Relaxed structures from a DFT study of an O vacancy in amorphous Ga-Zn oxide (Ga:Zn = 1:5)

They can include metastable forms and reference structures, such as a clean host or a free molecule. Learned potentials proposed many of the starting structures, and made any amorphous part.

A periodic cell (Ga12O77Zn60), relaxed in HSE06:
149
Lattice="12.4148 0 0 0 12.4148 0 0 0 12.4148" pbc="T T T"
Zn 11.055 8.281 0.274
Ga 0.385 11.427 0.281
Zn 9.071 6.015 0.692
Zn 10.694 1.405 0.953
O 1.639 4.84 0.973
O 9.29 7.891 1.055
O 4.607 5.295 1.177
Zn 5.391 0.265 1.264
O 10.931 5.064 1.318
Zn 7.556 9.46 1.279
O 3.533 0.544 1.433
O 0.114 7.873 1.382
O 5.95 8.235 1.36
O 9.727 12.173 1.58
Zn 6.747 3.34 1.654
O 7.617 5.147 1.652
Zn 0.333 6.072 1.732
O 6.789 1.453 1.948
Zn 6.076 6.391 1.943
O 6.338 11.064 1.88
Ga 3.057 5.039 2.136
O 0.628 11.198 2.121
Zn 7.867 12.171 2.524
Zn 0.419 9.288 2.588
Zn 2.708 11.696 2.58
O 11.374 2.137 2.673
Zn 5.287 9.752 2.844
Ga 11.179 3.993 2.852
O 2.532 6.539 3.043
Zn 9.413 8.189 2.968
Zn 0.208 0.61 3.143
O 8.526 10.064 3.103
O 3.619 3.721 3.316
O 3.454 10.087 3.312
Zn 10.281 11.058 3.251
O 0.201 4.898 3.547
Zn 8.254 4.869 3.531
O 10.964 9.238 3.562
O 1.98 0.704 3.769
O 6.679 3.687 3.775
O 5.369 6.138 3.838
Zn 6.61 1.707 3.955
O 8.54 6.763 4.002
O 9.808 3.851 4.056
O 8.293 0.749 4.242
Ga 3.078 2.089 4.155
Zn 3.838 7.274 4.176
Zn 10.073 1.623 4.283
Ga 5.071 4.323 4.391
Zn 1.036 6.61 4.359
O 0.949 8.595 4.401
O 11.271 12.289 4.374
O 6.155 8.983 4.496
O 4.792 1.601 4.611
Zn 6.77 7.154 4.805
Zn 2.488 9.705 4.909
Zn 7.904 9.825 4.938
Ga 11.663 8.759 5.191
Zn 0.678 4.052 5.271
O 11.42 6.989 5.545
O 2.125 2.853 5.559
Zn 9.515 6.741 5.74
O 3.6 8.255 5.791
Zn 0 11.705 5.888
O 1.713 5.741 5.984
Zn 10.034 4.052 6.117
Zn 5.146 9.392 6.109
O 4.692 4.282 6.152
O 8.941 8.578 6.248
Zn 8.448 0.63 6.3
O 9.931 2.098 6.264
Zn 4.939 1.023 6.414
O 1.709 10.641 6.422
O 7.969 11.066 6.416
O 5 11.327 6.515
O 6.816 6.563 6.642
O 11.535 9.983 6.552
O 11.865 4.163 6.757
Zn 2.887 4.344 6.876
O 0.192 0.749 7.076
Zn 12.286 6.112 7.078
Zn 2.672 7.129 7.078
O 6.74 1.139 7.154
Zn 1.741 1.811 7.211
Zn 8.146 5.178 7.191
Zn 9.684 10.252 7.26
Zn 3.189 11.375 7.36
Zn 5.444 5.463 7.504
O 3.381 0.887 7.564
Ga 10.993 1.342 7.617
Zn 7.616 8.087 7.63
Ga 6.539 11.313 7.583
Zn 0.717 9.542 7.726
O 6.122 9.323 7.82
O 9.828 12.347 7.774
O 0.974 7.6 7.919
O 3.778 6.043 8.221
O 1.882 3.472 8.362
Zn 6.729 2.526 8.517
O 6.923 4.548 8.543
Zn 12.369 3.94 8.8
O 11.658 5.838 9.019
O 11.364 2.209 9.249
O 3.642 10.914 9.242
O 8.315 7.303 9.312
O 9.598 9.913 9.257
O 6.982 11.649 9.32
Zn 4.97 9.436 9.386
Zn 8.885 11.833 9.376
Zn 3.962 0.44 9.456
O 5.006 2.143 9.503
Zn 3.246 2.969 9.652
Ga 0.347 7.328 9.731
O 0.638 9.415 9.676
Zn 10.011 6.453 9.891
Zn 7.202 5.878 10.036
Zn 3.529 6.617 10.015
O 7.914 2.216 10.12
Zn 11.232 9.743 10.239
Zn 8.195 9.048 10.316
Zn 9.833 1.82 10.409
O 2.414 1.344 10.546
Zn 2.394 9.889 10.519
O 3.752 8.442 10.637
O 1.645 6.466 10.703
Zn 0.529 1.727 10.824
O 11.205 7.758 10.793
O 6.332 9.22 10.779
O 9.855 12.403 10.911
Zn 6.174 1.702 11.017
O 0.313 3.76 11.042
O 3.408 4.364 11.034
O 5.571 6.223 11.018
O 8.932 5.378 11.222
Zn 6.514 11.111 11.196
Zn 8.182 3.613 11.467
Ga 1.705 4.855 11.56
O 5.33 0.111 11.659
Ga 4.988 4.718 11.903
Zn 5.271 8.068 11.927
O 1.98 11.078 11.939
Zn 3.052 0.316 12.056
O 6.275 3.417 12.114
Zn 11.182 4.082 12.094
O 8.26 10.302 12.059
O 9.851 2.731 12.204
O 11.316 10.318 12.212
Ga 9.727 11.332 12.343
O 12.289 0.763 12.389
